Relaxed structures: Fm-3m MnO(100) on R-3m CuGaO2(01-12)

2 cells of MnO(100) on 2 of CuGaO2(01-12), with [01-1] along [2-1-10]; the film is strained by −3.9% and −4.9% in the plane and +4.8% along its normal. The learned potential PET-MAD placed the film on the substrate, for up to three pairs of terminations. DFT then relaxed up to 6 Å on each side of the interface, with the rest of the substrate held and the rest of the film rigid, and the same atoms of each slab alone.

The interface (18 Cu, 18 Ga, 36 Mn and 72 O atoms), relaxed in r2SCAN+rVV10:
144
Lattice="5.92 0 0 0 5.9763 0 0 0 56" pbc="T T F"
O 2.959 1.851 7.589
O 5.919 1.851 7.589
Cu 0.001 0.082 8.159
Cu 2.961 0.082 8.159
Ga 1.479 2.864 8.176
Ga 4.439 2.864 8.176
O 0.001 4.229 8.543
O 2.961 4.229 8.543
O 1.481 2.615 10.093
O 4.441 2.615 10.093
Ga 0 3.848 10.527
Ga 2.96 3.848 10.527
Cu 1.483 0.838 10.594
Cu 4.442 0.838 10.594
O 1.481 5.037 11.067
O 4.441 5.037 11.067
O 0 3.352 12.466
O 2.96 3.352 12.466
Cu 0 1.578 12.995
Cu 2.96 1.578 12.995
Ga 1.48 4.566 12.995
Ga 4.44 4.566 12.995
O 0 5.78 13.525
O 2.96 5.78 13.525
O 1.48 4.085 14.922
O 4.44 4.085 14.922
Cu 1.48 2.311 15.452
Cu 4.44 2.311 15.452
Ga 0 5.299 15.452
Ga 2.96 5.299 15.452
O 1.48 0.537 15.981
O 4.44 0.537 15.981
O 0 4.818 17.379
O 2.96 4.818 17.379
Ga 1.48 0.056 17.908
Ga 4.44 0.056 17.908
Cu 0 3.044 17.908
Cu 2.96 3.044 17.908
O 0 1.27 18.437
O 2.96 1.27 18.437
O 1.48 5.551 19.835
O 4.44 5.551 19.835
Ga 0 0.789 20.364
Ga 2.96 0.789 20.364
Cu 1.48 3.777 20.364
Cu 4.44 3.777 20.364
O 1.48 2.003 20.894
O 4.44 2.003 20.894
O 0 0.308 22.291
O 2.96 0.308 22.291
Ga 1.48 1.522 22.821
Ga 4.44 1.522 22.821
Cu 0 4.51 22.821
Cu 2.96 4.51 22.821
O 0.001 2.737 23.335
O 2.96 2.737 23.335
O 1.482 1.074 24.751
O 4.442 1.074 24.751
Cu 1.482 5.269 25.233
Cu 4.442 5.269 25.233
Ga 0.002 2.305 25.268
Ga 2.962 2.305 25.268
O 1.483 3.497 25.758
O 4.443 3.497 25.759
O 0.003 1.865 27.225
O 2.963 1.865 27.225
Cu 0.004 0.06 27.524
Cu 2.964 0.06 27.524
Ga 1.483 3.115 27.741
Ga 4.443 3.115 27.741
O 0.002 4.307 28.094
O 2.962 4.307 28.094
O 1.491 2.659 29.739
O 4.451 2.659 29.739
Mn 0.004 1.191 30.094
Mn 2.964 1.191 30.094
Mn 0.014 4.24 30.206
Mn 2.974 4.24 30.206
O 1.466 5.726 30.421
O 4.426 5.726 30.421
O 2.882 1.335 32.528
O 5.842 1.335 32.528
Mn 1.415 5.786 32.519
Mn 4.375 5.786 32.519
Mn 1.396 2.788 32.629
Mn 4.356 2.788 32.629
O 2.88 4.247 32.575
O 5.84 4.247 32.575
Mn 2.801 1.306 34.867
Mn 5.761 1.306 34.867
O 1.326 2.805 34.874
O 4.286 2.805 34.874
Mn 2.803 4.314 34.863
Mn 5.763 4.314 34.863
O 1.32 5.8 34.879
O 4.28 5.8 34.879
O 2.745 1.334 37.183
O 5.705 1.334 37.183
Mn 1.265 2.829 37.183
Mn 4.225 2.829 37.183
O 2.745 4.322 37.183
O 5.705 4.322 37.183
Mn 1.265 5.817 37.183
Mn 4.225 5.817 37.183
Mn 2.684 1.334 39.487
Mn 5.644 1.334 39.487
O 1.204 2.829 39.487
O 4.164 2.829 39.487
Mn 2.684 4.322 39.487
Mn 5.644 4.322 39.487
O 1.204 5.817 39.487
O 4.164 5.817 39.487
O 2.624 1.334 41.791
O 5.584 1.334 41.791
Mn 1.144 2.829 41.791
Mn 4.104 2.829 41.791
O 2.624 4.322 41.791
O 5.584 4.322 41.791
Mn 1.144 5.817 41.791
Mn 4.104 5.817 41.791
Mn 2.563 1.334 44.095
Mn 5.524 1.334 44.095
O 1.083 2.829 44.095
O 4.043 2.829 44.095
Mn 2.563 4.322 44.095
Mn 5.524 4.322 44.095
O 1.083 5.817 44.095
O 4.043 5.817 44.095
O 2.503 1.334 46.399
O 5.463 1.334 46.399
Mn 1.023 2.829 46.399
Mn 3.983 2.829 46.399
O 2.503 4.322 46.399
O 5.463 4.322 46.399
Mn 1.023 5.817 46.399
Mn 3.983 5.817 46.399
Mn 2.443 1.334 48.703
Mn 5.403 1.334 48.703
O 0.963 2.829 48.703
O 3.923 2.829 48.703
Mn 2.443 4.322 48.703
Mn 5.403 4.322 48.703
O 0.963 5.817 48.703
O 3.923 5.817 48.703

The strained slab of Fm-3m MnO(100) alone (36 Mn and 36 O atoms), relaxed in r2SCAN+rVV10:
72
Lattice="5.92 0 0 0 5.9763 0 0 0 32" pbc="T T F"
O 1.476 0.004 6.793
O 4.436 0.004 6.793
Mn 0.005 1.498 6.798
Mn 2.965 1.498 6.798
O 1.476 2.992 6.793
O 4.436 2.992 6.793
Mn 0.005 4.486 6.798
Mn 2.965 4.486 6.798
Mn 1.422 0.004 9.063
Mn 4.382 0.004 9.063
O 2.903 1.498 9.067
O 5.863 1.498 9.067
Mn 1.422 2.992 9.063
Mn 4.382 2.992 9.063
O 2.903 4.486 9.067
O 5.863 4.486 9.067
O 1.361 0.005 11.387
O 4.321 0.005 11.387
Mn 2.841 1.499 11.386
Mn 5.801 1.499 11.386
O 1.361 2.993 11.387
O 4.321 2.993 11.387
Mn 2.841 4.487 11.386
Mn 5.801 4.487 11.386
Mn 1.299 0.005 13.696
Mn 4.259 0.005 13.696
O 2.779 1.499 13.696
O 5.739 1.499 13.696
Mn 1.299 2.993 13.696
Mn 4.259 2.993 13.696
O 2.779 4.487 13.696
O 5.739 4.487 13.696
O 1.239 0.005 16
O 4.199 0.005 16
Mn 2.719 1.499 16
Mn 5.679 1.499 16
O 1.239 2.993 16
O 4.199 2.993 16
Mn 2.719 4.487 16
Mn 5.679 4.487 16
Mn 1.179 0.005 18.304
Mn 4.139 0.005 18.304
O 2.659 1.499 18.304
O 5.619 1.499 18.304
Mn 1.179 2.993 18.304
Mn 4.139 2.993 18.304
O 2.659 4.487 18.304
O 5.619 4.487 18.304
O 1.118 0.005 20.608
O 4.078 0.005 20.608
Mn 2.598 1.499 20.608
Mn 5.558 1.499 20.608
O 1.118 2.993 20.608
O 4.078 2.993 20.608
Mn 2.598 4.487 20.608
Mn 5.558 4.487 20.608
Mn 1.058 0.005 22.912
Mn 4.018 0.005 22.912
O 2.538 1.499 22.912
O 5.498 1.499 22.912
Mn 1.058 2.993 22.912
Mn 4.018 2.993 22.912
O 2.538 4.487 22.912
O 5.498 4.487 22.912
O 0.998 0.005 25.216
O 3.957 0.005 25.216
Mn 2.478 1.499 25.216
Mn 5.437 1.499 25.216
O 0.998 2.993 25.216
O 3.957 2.993 25.216
Mn 2.478 4.487 25.216
Mn 5.437 4.487 25.216
